Relaxed surfaces of LiPd2PtB (P-62m)

Miller indices refer to the conventional cell with roughly a = 9.3 Å, c = 2.8 Å. A slab's termination, or an adsorbate's site, needn't be the most stable one. Unless it was free, the lattice is the bulk crystal's, which may come from another functional.

A (11-20) slab (9 B, 9 Li, 18 Pd and 9 Pt atoms), relaxed in r2SCAN with the first 15 atoms held:
45
Lattice="2.7729 0 0 0 15.9755 0 0 0 26.0731" pbc="T T F"
Pd 1.386 2.53 11.799
Li 0 5.145 11.763
Pt 0 7.988 11.752
Li 0 10.831 11.763
Pd 1.386 13.445 11.799
Li 0 0 12.075
B 0 2.663 13.404
B 1.386 7.988 13.404
B 0 13.313 13.404
Pd 1.386 4.119 14.092
Pd 1.386 11.856 14.092
Pt 0 6.557 14.23
Pt 0 9.419 14.23
Pd 1.386 1.339 14.321
Pd 1.386 14.637 14.321
Pt 0 0 7.079
Pd 1.386 5.431 7.141
Pd 1.386 10.545 7.141
Li 0 2.712 7.354
Li 0 13.263 7.354
Li 0 7.988 7.759
B 1.386 0 8.674
B 0 5.318 8.723
B 0 10.658 8.723
Pd 1.386 3.852 9.453
Pd 1.386 12.124 9.453
Pt 0 1.402 9.648
Pt 0 14.573 9.648
Pd 1.386 6.632 9.714
Pd 1.386 9.344 9.714
Pt 0 0 16.326
Li 0 2.832 16.421
Pd 1.386 5.465 16.409
Pd 1.386 10.51 16.409
Li 0 13.144 16.421
Li 0 7.988 16.741
B 1.386 0 18.04
B 0 5.324 18.053
B 0 10.651 18.053
Pt 0 1.462 18.743
Pd 1.386 3.841 18.663
Pd 1.386 12.134 18.663
Pt 0 14.514 18.743
Pd 1.386 6.665 18.889
Pd 1.386 9.31 18.889

A (10-10) slab (12 B, 12 Li, 24 Pd and 12 Pt atoms), relaxed in r2SCAN:
60
Lattice="2.7729 0 0 0 18.4469 0 0 0 30.2555" pbc="T T F"
Pt 0 10.991 7.373
Li 0 15.351 7.554
B 1.386 9.562 7.793
Pd 1.386 13.115 8.411
Pt 0 8.251 8.543
Pd 1.386 3.351 8.553
Pt 0 17.743 8.694
Pd 1.386 6.033 9.579
B 0 4.427 9.735
Pd 1.386 15.559 9.725
B 0 13.955 9.808
Li 0 10.894 10.019
Li 0 1.601 10.182
Pd 1.386 8.417 10.981
Pd 1.386 17.842 11.064
Pd 1.386 13.208 11.248
Pd 1.386 3.857 11.27
Li 0 6.208 12.231
Li 0 15.449 12.343
B 0 9.181 12.404
B 0 0.009 12.542
Pd 1.386 10.797 12.484
Pd 1.386 1.612 12.722
Pt 0 3.827 13.708
Pt 0 12.93 13.69
Pd 1.386 8.324 13.772
Pd 1.386 17.468 13.803
Li 0 1.32 15.128
B 1.386 4.665 15.128
Pt 0 6.306 15.128
Li 0 10.516 15.128
B 1.386 13.743 15.128
Pt 0 15.402 15.128
Pt 0 3.827 16.547
Pd 1.386 8.324 16.483
Pd 1.386 17.468 16.452
Pt 0 12.93 16.566
Pd 1.386 1.612 17.534
B 0 0.009 17.714
Pd 1.386 10.797 17.771
B 0 9.181 17.851
Li 0 15.449 17.913
Li 0 6.208 18.025
Pd 1.386 3.857 18.985
Pd 1.386 13.208 19.008
Pd 1.386 17.842 19.191
Pd 1.386 8.417 19.274
Li 0 1.601 20.073
Li 0 10.894 20.237
B 0 13.955 20.448
B 0 4.427 20.52
Pd 1.386 15.559 20.531
Pd 1.386 6.033 20.677
Pt 0 17.743 21.562
Pd 1.386 3.351 21.702
Pt 0 8.251 21.712
Pd 1.386 13.115 21.845
B 1.386 9.562 22.462
Li 0 15.351 22.701
Pt 0 10.991 22.883

A (21-30) slab (12 B, 12 Li, 24 Pd and 12 Pt atoms), relaxed in r2SCAN with the first 23 atoms held:
60
Lattice="2.7729 0 0 0 24.403 0 0 0 26.2882" pbc="T T F"
Pd 1.386 5.672 11.11
B 1.386 1.743 11.165
Li 0 18.051 11.37
Pd 1.386 15.514 11.577
Pt 0 3.304 11.706
Li 0 12.94 12.036
Pt 0 0.494 12.247
B 0 20.917 12.172
Pt 0 10.146 12.562
Pd 1.386 22.477 12.572
Li 0 7.357 13.11
B 0 15.688 13.178
Pd 1.386 19.79 13.323
Pd 1.386 4.796 13.64
Pd 1.386 17.161 13.829
Pd 1.386 14.387 14.129
B 1.386 10.458 14.185
Li 0 2.363 14.389
Pd 1.386 24.23 14.596
Pt 0 12.02 14.725
Li 0 21.655 15.055
B 0 5.229 15.191
Pt 0 9.209 15.266
Pd 1.386 2.608 7.447
Pd 1.386 11.591 7.629
B 0 22.876 7.608
Pd 1.386 24.317 7.705
Pd 1.386 21.491 8.064
Pd 1.386 6.722 8.516
Li 0 9.347 8.641
Pt 0 19.084 8.643
B 1.386 17.594 8.737
Li 0 4.189 9.124
B 0 12.181 9.113
Pt 0 16.182 9.232
Pd 1.386 13.739 9.508
Pt 0 1.513 9.552
B 0 6.95 10.089
Li 0 23.128 10.145
Pd 1.386 11.076 10.329
Pd 1.386 20.517 10.616
Pd 1.386 8.424 10.809
Pd 1.386 6.801 15.574
Pt 0 18.887 15.554
Li 0 16.248 16.135
B 0 -0.002 16.209
Pd 1.386 4.134 16.346
Pd 1.386 13.422 16.722
Pd 1.386 1.496 16.806
Li 0 10.966 17.171
B 1.386 19.255 17.22
Pd 1.386 23.125 17.209
Pd 1.386 8.556 17.584
Pt 0 20.817 17.641
Li 0 5.987 17.815
B 0 14.314 17.895
Pt 0 17.999 18.242
Pt 0 3.17 18.505
Pd 1.386 15.635 18.517
Li 0 0.514 18.771

A (21-31) slab (18 B, 18 Li, 36 Pd and 18 Pt atoms), relaxed in r2SCAN with the first 32 atoms held:
90
Lattice="9.6312 0 0 -2.8198 10.3863 0 0 0 25.9222" pbc="T T F"
B -2.022 7.988 10.613
Pd 4.875 1.744 11.224
Li 0.025 1.51 11.432
Pd 7.071 0.1 11.732
Pt 0.813 5.396 11.66
Pd 8.089 3.893 11.947
Li 1.621 9.277 11.883
B 6.811 2.196 11.975
Pt 3.186 3.839 12.026
Pd 6.472 9.03 12.075
Pt 3.984 7.738 12.239
B 2.794 5.94 12.315
Pd -0.744 7.65 12.278
Pd 2.654 1.141 12.593
Li 6.337 6.185 12.61
B -1.223 9.685 12.656
Pd 5.673 3.442 13.267
Li 0.823 3.208 13.475
Pt 1.611 7.093 13.702
Pd 7.869 1.797 13.775
Li 5.24 0.588 13.925
B 7.61 3.893 14.017
Pd -0.744 5.591 13.989
Pd 0.459 0.341 14.117
Pt 3.984 5.537 14.068
Pd 0.055 9.347 14.32
Pt 4.783 9.435 14.281
B 3.592 7.638 14.357
Pd 3.453 2.839 14.636
B 2.395 0.996 14.698
Li 7.135 7.882 14.652
Pd 6.472 5.139 15.309
Pd 0.477 8.889 7.228
Li 5 8.141 7.458
Li -0.04 5.604 7.676
Pd 2.537 7.062 7.741
Pt 8.893 1.997 7.772
Pd 6.535 0.421 7.877
B 2.359 9.092 7.908
Pt 1.538 0.445 8.048
Pd 4.832 5.57 8.088
B 1.208 2.503 8.212
Pt 2.346 4.311 8.199
Pd 7.258 4.26 8.192
Li 4.559 2.618 8.258
B 6.742 6.204 8.525
Pd -1.801 8.055 8.47
Pd 4.103 0.067 9.204
Li 6.031 10.143 9.33
Pt 0.003 3.721 9.66
Li 0.768 7.52 9.74
Pd 3.454 8.78 9.696
B 6.034 0.495 9.908
Pd 7.254 2.209 9.903
Pt 2.404 2.144 9.995
Pd 5.687 7.323 10.028
Pd -1.549 5.954 10.203
Pt 3.186 6.054 10.228
B 1.983 4.23 10.262
Li 5.483 4.401 10.463
Pd -0.965 9.817 10.558
Li 1.665 5.003 15.595
Pt 2.402 8.796 15.747
Pd 8.66 3.51 15.822
Li 6.069 2.301 16.032
Pd 0.034 7.281 16.001
B -1.247 5.595 16.099
Pt 4.783 7.204 16.079
Pd 1.264 2.053 16.162
Pt 8.398 0.727 16.261
Pd 3.658 0.643 16.399
B 4.364 9.335 16.418
Pd 4.255 4.515 16.638
B 3.195 2.678 16.778
Li -1.719 9.592 16.767
Pd 7.293 6.934 17.435
Pt 6.038 0.159 17.81
Li 2.583 6.915 17.758
Pd -0.159 5.249 17.885
B -0.427 7.334 18.024
Li 6.914 4.209 18.128
Pd 0.769 8.906 18.054
Pt 5.501 8.936 18.101
Pd 2.094 3.797 18.236
B 7.988 0.649 18.348
Pt -0.5 2.323 18.269
Pd 4.502 2.365 18.384
Li 2.007 1.193 18.715
B 4.036 4.381 18.688
Pd 4.979 6.123 18.652
